Relaxed structures: Pm-3m ZrRh3(110) on Pnma PtSi(101)

4 cells of ZrRh3(110) on 3 of PtSi(101), with [001] along [10-1]; the film is strained by +4.1% and −2.5% in the plane and −0.8% along its normal. The learned potential PET-MAD placed the film on the substrate, for up to three pairs of terminations. DFT then relaxed up to 6 Å on each side of the interface, with the rest of the substrate held and the rest of the film rigid, and the same atoms of each slab alone.

The strained slab of Pm-3m ZrRh3(110) alone (60 Rh and 20 Zr atoms), relaxed in r2SCAN+rVV10:
80
Lattice="0 8.1648 0 -10.8184 0 0 0 0 25.6" pbc="T T F"
Rh -9.577 1.21 6.768
Rh -6.87 1.209 6.769
Rh -4.168 1.21 6.767
Rh -1.46 1.209 6.769
Rh -9.577 5.292 6.767
Rh -6.87 5.291 6.768
Rh -4.168 5.292 6.768
Rh -1.46 5.291 6.769
Zr -8.225 3.251 7.972
Rh -5.519 3.251 7.97
Zr -2.815 3.25 7.972
Rh -0.11 3.251 7.97
Zr -8.225 7.333 7.972
Rh -5.519 7.333 7.97
Zr -2.815 7.334 7.972
Rh -0.11 7.333 7.97
Rh -9.563 1.209 9.362
Rh -6.886 1.21 9.362
Rh -4.154 1.209 9.362
Rh -1.476 1.21 9.362
Rh -9.563 5.292 9.362
Rh -6.886 5.292 9.362
Rh -4.154 5.292 9.362
Rh -1.476 5.292 9.362
Rh -8.224 3.251 10.721
Zr -5.52 3.251 10.727
Rh -2.815 3.251 10.721
Zr -0.11 3.251 10.727
Rh -8.224 7.333 10.721
Zr -5.52 7.333 10.727
Rh -2.815 7.333 10.721
Zr -0.11 7.333 10.727
Rh -9.577 1.21 12.091
Rh -6.872 1.21 12.091
Rh -4.168 1.21 12.091
Rh -1.463 1.21 12.091
Rh -9.577 5.292 12.091
Rh -6.872 5.292 12.091
Rh -4.168 5.292 12.091
Rh -1.463 5.292 12.091
Zr -8.225 3.251 13.467
Rh -5.52 3.251 13.467
Zr -2.815 3.251 13.467
Rh -0.111 3.251 13.467
Zr -8.225 7.333 13.467
Rh -5.52 7.333 13.467
Zr -2.815 7.333 13.467
Rh -0.111 7.333 13.467
Rh -9.575 1.208 14.832
Rh -6.874 1.209 14.832
Rh -4.165 1.208 14.832
Rh -1.464 1.209 14.832
Rh -9.575 5.291 14.832
Rh -6.874 5.291 14.832
Rh -4.165 5.291 14.832
Rh -1.464 5.291 14.832
Rh -8.224 3.249 16.21
Rh -2.815 3.249 16.21
Zr -5.522 3.25 16.193
Zr -0.113 3.25 16.193
Rh -8.224 7.332 16.21
Zr -5.522 7.333 16.193
Rh -2.815 7.332 16.21
Zr -0.113 7.333 16.193
Rh -9.582 1.209 17.616
Rh -6.864 1.206 17.618
Rh -4.173 1.209 17.616
Rh -1.455 1.206 17.618
Rh -9.582 5.291 17.616
Rh -6.864 5.289 17.618
Rh -4.173 5.291 17.616
Rh -1.455 5.289 17.618
Rh -5.516 3.248 18.834
Rh -0.106 3.248 18.834
Zr -8.22 3.251 18.773
Zr -2.811 3.251 18.773
Zr -8.22 7.333 18.773
Rh -5.516 7.33 18.834
Zr -2.811 7.333 18.773
Rh -0.106 7.33 18.834

The interface (36 Pt, 60 Rh, 36 Si and 20 Zr atoms), relaxed in r2SCAN+rVV10:
152
Lattice="0 8.1648 0 -10.8184 0 0 0 0 38.4" pbc="T T F"
Si -9.918 5.942 6.976
Si -6.311 5.942 6.976
Si -2.705 5.942 6.976
Pt -9.918 0.203 7.108
Pt -6.312 0.203 7.108
Pt -2.706 0.203 7.108
Pt -8.12 4.354 7.072
Pt -4.514 4.354 7.072
Pt -0.908 4.354 7.072
Si -9.919 2.577 7.637
Si -6.313 2.577 7.637
Si -2.707 2.577 7.637
Si -8.114 0.484 8.542
Si -4.508 0.484 8.542
Si -0.901 0.484 8.542
Si -8.106 5.231 9.216
Si -4.5 5.231 9.216
Si -0.893 5.231 9.216
Pt -8.121 2.79 9.471
Pt -4.515 2.79 9.471
Pt -0.909 2.79 9.471
Pt -9.908 6.804 9.499
Pt -6.302 6.804 9.499
Pt -2.696 6.804 9.499
Pt -8.108 0.395 10.994
Pt -4.502 0.395 10.994
Pt -0.896 0.395 10.994
Pt -9.922 4.449 11.054
Pt -6.316 4.449 11.054
Pt -2.71 4.449 11.054
Si -9.914 2.035 11.171
Si -6.308 2.035 11.171
Si -2.702 2.035 11.171
Si -9.917 6.823 11.874
Si -6.311 6.823 11.874
Si -2.705 6.823 11.874
Si -8.114 4.743 12.645
Si -4.508 4.743 12.645
Si -0.901 4.743 12.645
Si -8.136 1.389 13.334
Si -4.506 1.402 13.324
Si -0.876 1.388 13.334
Pt -6.33 3.004 13.528
Pt -2.679 3.005 13.527
Pt -8.127 7.14 13.482
Pt -0.889 7.141 13.482
Pt -4.509 7.178 13.475
Pt -9.915 3.04 13.558
Pt -4.505 4.688 14.949
Pt -6.373 0.634 15.099
Pt -2.644 0.634 15.097
Pt -9.914 0.691 15.083
Pt -8.095 4.751 15.065
Pt -0.917 4.753 15.066
Si -9.916 6.412 15.238
Si -6.295 6.394 15.247
Si -2.72 6.395 15.247
Si -9.919 2.997 16.04
Si -6.354 2.995 15.995
Si -2.659 2.995 15.99
Si -4.509 0.951 16.652
Si -8.055 0.922 16.948
Si -0.97 0.918 16.956
Si -4.507 5.689 17.039
Si -8.06 5.852 17.275
Si -0.967 5.857 17.277
Pt -4.503 3.265 17.485
Pt -9.921 7.384 17.483
Pt -8.14 3.337 17.581
Pt -0.88 3.338 17.581
Pt -6.128 7.352 17.574
Pt -2.901 7.359 17.574
Rh -7.228 1.254 19.173
Rh -1.829 1.264 19.171
Zr -9.936 1.443 19.294
Rh -7.17 5.33 19.304
Rh -1.887 5.325 19.293
Zr -4.529 1.173 19.413
Zr -9.933 5.256 19.386
Zr -4.532 5.412 19.594
Rh -5.879 3.257 20.536
Rh -3.178 3.26 20.538
Rh -8.611 7.408 20.477
Rh -0.447 7.408 20.473
Rh -8.54 3.312 20.553
Rh -0.515 3.314 20.55
Rh -5.933 7.419 20.627
Rh -3.123 7.419 20.622
Rh -9.938 1.262 21.918
Zr -7.247 1.269 22.014
Rh -4.528 1.264 22.011
Zr -1.81 1.268 22.011
Rh -9.938 5.354 21.965
Zr -7.252 5.353 22.043
Zr -1.806 5.353 22.037
Rh -4.528 5.344 22.076
Rh -8.593 3.299 23.337
Rh -5.889 3.292 23.336
Rh -3.169 3.292 23.337
Rh -0.466 3.3 23.336
Rh -8.583 7.396 23.315
Rh -0.475 7.395 23.314
Rh -5.883 7.394 23.367
Rh -3.175 7.394 23.366
Zr -9.939 1.263 24.717
Rh -7.234 1.263 24.717
Zr -4.53 1.263 24.717
Rh -1.825 1.263 24.717
Zr -9.939 5.345 24.717
Rh -7.234 5.345 24.717
Zr -4.53 5.345 24.717
Rh -1.825 5.345 24.717
Rh -8.587 3.304 26.093
Rh -5.882 3.304 26.093
Rh -3.177 3.304 26.093
Rh -0.473 3.304 26.093
Rh -8.587 7.386 26.093
Rh -5.882 7.386 26.093
Rh -3.177 7.386 26.093
Rh -0.473 7.386 26.093
Rh -9.938 1.262 27.452
Zr -7.234 1.265 27.46
Rh -4.529 1.262 27.452
Zr -1.825 1.265 27.46
Rh -9.938 5.344 27.452
Zr -7.234 5.347 27.46
Rh -4.529 5.344 27.452
Zr -1.825 5.347 27.46
Rh -8.594 3.305 28.819
Rh -5.87 3.303 28.82
Rh -3.185 3.305 28.819
Rh -0.461 3.303 28.82
Rh -8.594 7.387 28.819
Rh -5.87 7.386 28.82
Rh -3.185 7.387 28.819
Rh -0.461 7.386 28.82
Zr -9.939 1.264 30.22
Rh -7.234 1.26 30.201
Zr -4.529 1.264 30.22
Rh -1.825 1.26 30.201
Zr -9.939 5.346 30.22
Rh -7.234 5.343 30.201
Zr -4.529 5.346 30.22
Rh -1.825 5.343 30.201
Rh -8.566 3.3 31.415
Rh -5.891 3.303 31.416
Rh -3.157 3.3 31.415
Rh -0.482 3.303 31.416
Rh -8.566 7.382 31.415
Rh -5.891 7.385 31.416
Rh -3.157 7.382 31.415
Rh -0.482 7.385 31.416

The strained slab of Pm-3m ZrRh3(110) alone (60 Rh and 20 Zr atoms), relaxed in r2SCAN+rVV10:
80
Lattice="0 8.1648 0 -10.8184 0 0 0 0 25.6" pbc="T T F"
Zr -9.948 1.21 6.833
Rh -7.243 1.208 6.764
Zr -4.538 1.21 6.833
Rh -1.834 1.208 6.764
Zr -9.947 5.292 6.833
Rh -7.243 5.291 6.764
Zr -4.538 5.292 6.833
Rh -1.834 5.29 6.764
Rh -8.579 3.25 7.952
Rh -3.17 3.25 7.952
Rh -5.907 3.25 7.953
Rh -0.498 3.25 7.953
Rh -8.579 7.332 7.952
Rh -5.907 7.333 7.953
Rh -3.17 7.332 7.952
Rh -0.498 7.332 7.953
Rh -9.948 1.209 9.384
Zr -7.243 1.209 9.43
Rh -4.539 1.209 9.384
Zr -1.834 1.209 9.43
Rh -9.948 5.291 9.384
Zr -7.243 5.292 9.43
Rh -4.539 5.291 9.384
Zr -1.834 5.292 9.431
Rh -8.6 3.251 10.771
Rh -5.887 3.251 10.771
Rh -3.191 3.251 10.771
Rh -0.478 3.251 10.771
Rh -8.6 7.333 10.771
Rh -5.887 7.333 10.771
Rh -3.191 7.333 10.771
Rh -0.478 7.333 10.771
Zr -9.948 1.21 12.135
Rh -7.244 1.21 12.135
Zr -4.539 1.21 12.135
Rh -1.834 1.21 12.135
Zr -9.948 5.292 12.135
Rh -7.244 5.292 12.135
Zr -4.539 5.292 12.135
Rh -1.834 5.292 12.135
Rh -8.596 3.251 13.511
Rh -5.891 3.251 13.511
Rh -3.187 3.251 13.511
Rh -0.482 3.251 13.511
Rh -8.596 7.333 13.511
Rh -5.891 7.333 13.511
Rh -3.187 7.333 13.511
Rh -0.482 7.333 13.511
Rh -9.947 1.209 14.869
Zr -7.244 1.212 14.877
Rh -4.538 1.209 14.869
Zr -1.835 1.212 14.877
Rh -9.947 5.291 14.869
Zr -7.244 5.294 14.877
Rh -4.538 5.291 14.869
Zr -1.835 5.294 14.877
Rh -8.603 3.252 16.237
Rh -5.879 3.25 16.238
Rh -3.194 3.252 16.237
Rh -0.47 3.25 16.238
Rh -8.603 7.334 16.237
Rh -5.879 7.333 16.238
Rh -3.194 7.334 16.237
Rh -0.47 7.333 16.238
Zr -9.948 1.211 17.638
Rh -7.243 1.208 17.618
Zr -4.539 1.211 17.638
Rh -1.834 1.208 17.618
Zr -9.948 5.293 17.638
Rh -7.243 5.29 17.618
Zr -4.539 5.293 17.638
Rh -1.834 5.29 17.618
Rh -8.576 3.247 18.833
Rh -5.9 3.25 18.834
Rh -3.166 3.247 18.833
Rh -0.491 3.25 18.834
Rh -8.576 7.329 18.833
Rh -5.9 7.332 18.834
Rh -3.166 7.329 18.833
Rh -0.491 7.332 18.834
